Relaxed structures from a DFT study of a recoiling N atom in AlN (P63mc); wurtzite structure, bonded to 4 Al, 192-atom cell at 0 K, 33° from pointing at a bonded neighbour, on a line that passes 1.0 Å from the Al atom 1.6 Å ahead

They can include metastable forms, forms that only their symmetry keeps from distorting, and reference structures, such as a clean host or a free molecule. Many lattices were held, and may come from another functional. Learned potentials proposed many of the starting structures, and made any amorphous part.

A supercell after a recoil (96 Al and 96 N atoms), relaxed in r2SCAN:
192
Lattice="4.6548 8.0624 -9.9511 -4.6548 -8.0624 -9.9511 -4.6548 13.4373 0" pbc="T T T"
N -1.606 4.433 -18.079
N -3.214 7.189 -18.077
N -0.048 1.802 -17.979
N -4.714 9.856 -17.974
N -3.159 12.541 -17.972
Al -1.671 6.248 -17.575
Al -1.616 0.898 -17.372
Al -0.123 3.569 -17.383
Al -3.165 8.938 -17.394
Al -4.709 11.64 -17.378
Al -3.164 14.327 -17.382
N -2.103 5.991 -15.852
N -1.603 0.892 -15.48
N -3.191 3.51 -15.464
N -0.063 3.611 -15.511
N -4.796 6.276 -15.466
N -3.149 8.934 -15.495
N -6.266 8.962 -15.477
N -0.002 9.009 -15.493
N -4.706 11.636 -15.482
N -1.611 11.631 -15.486
N -3.168 14.336 -15.492
Al -1.602 -0.9 -14.902
Al -3.178 1.76 -14.884
Al -0.062 1.802 -14.896
Al -4.71 4.479 -14.897
Al -1.647 4.484 -14.861
Al 1.47 4.513 -14.88
Al -3.182 7.14 -14.864
Al -4.698 9.839 -14.898
Al -1.599 9.825 -14.888
Al -3.158 12.536 -14.899
Al -1.622 15.235 -14.908
N -1.312 6.433 -14.652
Al 0.193 7.32 -14.729
N -3.159 -3.576 -12.997
N -4.718 -0.9 -13.005
N -1.608 -0.893 -12.999
N -3.177 1.764 -12.987
N -0.052 1.791 -13.004
N -1.632 4.389 -12.95
N -4.721 4.473 -12.991
N 1.49 4.493 -12.991
N -6.294 7.171 -12.978
N -1.602 9.849 -12.988
N -4.714 9.864 -12.996
N 1.513 9.887 -13.004
N -3.159 12.545 -13.003
N -0.064 12.546 -13.022
N -1.617 15.24 -13.018
N -3.249 7.189 -12.948
N 0.1 7.258 -12.84
Al -1.578 6.288 -12.638
Al -3.161 -1.782 -12.432
Al -4.725 0.89 -12.415
Al -1.61 0.902 -12.414
Al -6.262 3.578 -12.413
Al -3.179 3.561 -12.392
Al -0.064 3.58 -12.391
Al -4.739 6.263 -12.391
Al -6.258 8.958 -12.425
Al -3.166 8.955 -12.397
Al -1.61 11.646 -12.415
Al -4.709 11.651 -12.417
Al 1.489 11.664 -12.426
Al -3.161 14.336 -12.415
Al -0.072 14.333 -12.434
Al -1.615 17.024 -12.41
Al 1.555 6.272 -12.339
Al -0.03 9.014 -12.344
N -1.601 6.278 -10.584
N -4.701 -4.484 -10.529
N -6.27 -1.789 -10.524
N -3.161 -1.789 -10.508
N -4.718 0.892 -10.515
N -1.609 0.898 -10.514
N -6.268 3.577 -10.512
N -3.175 3.577 -10.495
N -0.045 3.582 -10.498
N -7.822 6.268 -10.506
N -4.73 6.265 -10.492
N 1.528 6.26 -10.46
N -6.265 8.963 -10.5
N -3.162 8.972 -10.498
N -0.054 8.993 -10.465
N 3.045 8.964 -10.505
N 1.482 11.647 -10.538
N -4.712 11.651 -10.515
N -1.609 11.654 -10.514
N -3.164 14.337 -10.518
N -0.077 14.327 -10.548
N -1.605 17.018 -10.514
N -0.052 19.71 -10.507
Al -3.163 -3.58 -10.022
Al -1.61 4.504 -9.967
Al -3.142 7.155 -9.969
Al -0.065 7.164 -9.965
Al 3.033 12.525 -9.987
Al 1.458 15.244 -9.985
Al -4.713 -6.277 -9.927
Al -4.72 -0.889 -9.942
Al -1.599 -0.886 -9.934
Al -6.271 1.788 -9.928
Al -3.163 1.792 -9.925
Al -0.057 1.797 -9.922
Al -7.812 4.473 -9.919
Al -4.719 4.474 -9.919
Al 1.502 4.472 -9.901
Al -6.269 7.159 -9.927
Al 3.059 7.172 -9.899
Al -4.704 9.863 -9.928
Al -1.613 9.868 -9.908
Al 1.497 9.869 -9.902
Al -0.058 12.549 -9.923
Al -3.156 12.55 -9.928
Al -1.611 15.228 -9.923
Al -0.059 17.917 -9.921
N -4.72 -0.912 -8.036
N -1.611 -0.901 -8.035
N -6.265 1.779 -8.028
N -3.162 1.786 -8.028
N -0.06 1.791 -8.024
N -4.724 4.478 -8.02
N -1.61 4.485 -8.047
N 1.498 4.476 -8.008
N -6.282 7.183 -8.027
N -3.165 7.169 -8.046
N -0.06 7.167 -8.043
N 3.057 7.175 -8.007
N -4.731 9.864 -8.029
N -1.618 9.864 -8.015
N 1.499 9.858 -8.013
N -3.159 12.547 -8.03
N -0.047 12.549 -8.022
N -1.616 15.23 -8.028
Al -3.157 3.591 -7.455
Al -4.708 6.272 -7.45
Al -1.609 6.275 -7.458
Al -3.163 -1.731 -7.412
Al -4.713 0.899 -7.428
Al -1.608 0.907 -7.436
Al -6.267 3.571 -7.43
Al -0.063 3.59 -7.444
Al 1.49 6.276 -7.445
Al -6.238 8.947 -7.426
Al -3.16 8.953 -7.446
Al -0.06 8.955 -7.446
Al 1.494 11.647 -7.403
Al -4.701 11.655 -7.437
Al -1.603 11.655 -7.43
Al -3.16 14.339 -7.432
Al -0.058 14.343 -7.41
Al -1.607 17.016 -7.426
N -3.151 3.614 -5.554
N -4.726 6.281 -5.552
N -1.615 6.277 -5.551
N -6.291 8.979 -5.552
N -3.084 -1.769 -5.546
N -1.602 0.905 -5.538
N -0.059 3.593 -5.537
N 1.494 6.276 -5.539
N -0.072 8.938 -5.545
N -3.175 8.958 -5.548
N -4.684 11.648 -5.548
N -1.611 11.642 -5.538
N -3.182 14.337 -5.535
Al -4.72 4.482 -4.965
Al -1.606 4.497 -4.959
Al 1.497 4.487 -4.957
Al -3.168 7.168 -4.961
Al -0.064 7.162 -4.958
Al -4.714 9.863 -4.955
Al -1.611 9.852 -4.961
Al -1.541 -0.882 -4.937
Al -3.13 1.845 -4.949
Al -0.058 1.802 -4.949
Al -3.142 12.547 -4.947
Al -1.641 15.233 -4.928
N -1.606 4.49 -3.055
N -3.169 7.168 -3.061
N -4.723 9.858 -3.062
N -1.615 9.851 -3.062
N -1.571 -0.889 -3.044
N -0.062 1.795 -3.05
N -3.155 12.542 -3.048
Al -1.611 0.903 -2.454
Al -0.057 3.583 -2.489
Al -1.615 6.279 -2.475
Al -3.168 8.965 -2.481
Al -4.694 11.645 -2.452
Al -3.173 14.33 -2.455
N -3.166 8.974 -0.593
